Relaxed crystal structures

LaRu2Ga2H (P4/mmm), relaxed in r2SCAN:
{"group": "P4/mmm", "cell": {"a": 4.216, "c": 5.308}, "sites": [["La", "1a", 0, 0, 0], ["Ru", "2e", 0, 0.5, 0.5], ["Ga", "2h", 0.5, 0.5, 0.2417], ["H", "1b", 0, 0, 0.5]]}

LaTc2Ga2C (P4/mmm), relaxed in r2SCAN:
{"group": "P4/mmm", "cell": {"a": 4.166, "c": 5.668}, "sites": [["La", "1a", 0, 0, 0], ["Tc", "2e", 0, 0.5, 0.5], ["Ga", "2h", 0.5, 0.5, 0.2263], ["C", "1b", 0, 0, 0.5]]}

LaRe2Ga2C (P4/mmm), relaxed in r2SCAN:
{"group": "P4/mmm", "cell": {"a": 4.166, "c": 5.69}, "sites": [["La", "1a", 0, 0, 0], ["Re", "2e", 0, 0.5, 0.5], ["Ga", "2h", 0.5, 0.5, 0.2219], ["C", "1b", 0, 0, 0.5]]}

LaRu2Ga2C (P4/mmm), relaxed in r2SCAN:
{"group": "P4/mmm", "cell": {"a": 4.123, "c": 5.693}, "sites": [["La", "1a", 0, 0, 0], ["Ru", "2e", 0, 0.5, 0.5], ["Ga", "2h", 0.5, 0.5, 0.2266], ["C", "1b", 0, 0, 0.5]]}

LaTc2Ga2B (P4/mmm), relaxed in PBEsol:
{"group": "P4/mmm", "cell": {"a": 4.214, "c": 5.602}, "sites": [["La", "1a", 0, 0, 0], ["Tc", "2e", 0, 0.5, 0.5], ["Ga", "2h", 0.5, 0.5, 0.2318], ["B", "1b", 0, 0, 0.5]]}

LaRu2Ga2 (P4/mmm), relaxed in r2SCAN:
{"group": "P4/mmm", "cell": {"a": 4.204, "c": 5.323}, "sites": [["La", "1a", 0, 0, 0], ["Ru", "2e", 0, 0.5, 0.5], ["Ga", "2h", 0.5, 0.5, 0.2382]]}

La3GaH (Pm-3m), relaxed in PBEsol:
{"group": "Pm-3m", "cell": {"a": 4.906}, "sites": [["Ga", "1a", 0, 0, 0], ["La", "3c", 0, 0.5, 0.5], ["H", "1b", 0.5, 0.5, 0.5]]}

LaY2Ga (P4/mmm), relaxed in r2SCAN:
{"group": "P4/mmm", "cell": {"a": 4.867, "c": 4.755}, "sites": [["Ga", "1a", 0, 0, 0], ["La", "1c", 0.5, 0.5, 0], ["Y", "2e", 0, 0.5, 0.5]]}

La3GaO (Pm-3m), relaxed in PBEsol:
{"group": "Pm-3m", "cell": {"a": 4.94}, "sites": [["Ga", "1a", 0, 0, 0], ["La", "3c", 0, 0.5, 0.5], ["O", "1b", 0.5, 0.5, 0.5]]}

LaRhIr2Ga2 (Cmmm), relaxed in r2SCAN:
{"group": "Cmmm", "cell": {"a": 5.65, "b": 9.738, "c": 3.846}, "sites": [["La", "2a", 0, 0, 0], ["Ga", "4i", 0, 0.3333, 0], ["Rh", "2c", 0.5, 0, 0.5], ["Ir", "4f", 0.25, 0.25, 0.5]]}
